Relaxed crystal structures

YMnCo (Imma), relaxed in r2SCAN:
{"group": "Imma", "cell": {"a": 5.187, "b": 5.534, "c": 7.14}, "sites": [["Y", "4e", 0, 0.25, 0.6156], ["Mn", "4a", 0, 0, 0], ["Co", "4c", 0.25, 0.25, 0.25]]}

YMnCo (I41md), relaxed in r2SCAN:
{"group": "I4_1md", "cell": {"a": 3.994, "c": 13.874}, "sites": [["Y", "4a", 0, 0, 0], ["Co", "4a", 0, 0, 0.5828], ["Mn", "4a", 0, 0, 0.4184]]}

Y2MnCo2Ni (C2/m), relaxed in r2SCAN:
{"group": "C2/m", "cell": {"a": 9.353, "b": 5.054, "c": 5.112, "beta": 126.7}, "sites": [["Y", "4i", 0.3746, 0, 0.1227], ["Mn", "2a", 0, 0, 0], ["Ni", "2c", 0, 0, 0.5], ["Co", "4f", 0.25, 0.25, 0.5]]}

Y2MnCo3 (C2/m), relaxed in r2SCAN:
{"group": "C2/m", "cell": {"a": 8.729, "b": 5.214, "c": 5.265, "beta": 125.25}, "sites": [["Y", "4i", 0.3806, 0, 0.1363], ["Mn", "2a", 0, 0, 0], ["Co", "2c", 0, 0, 0.5], ["Co", "4f", 0.25, 0.25, 0.5]]}
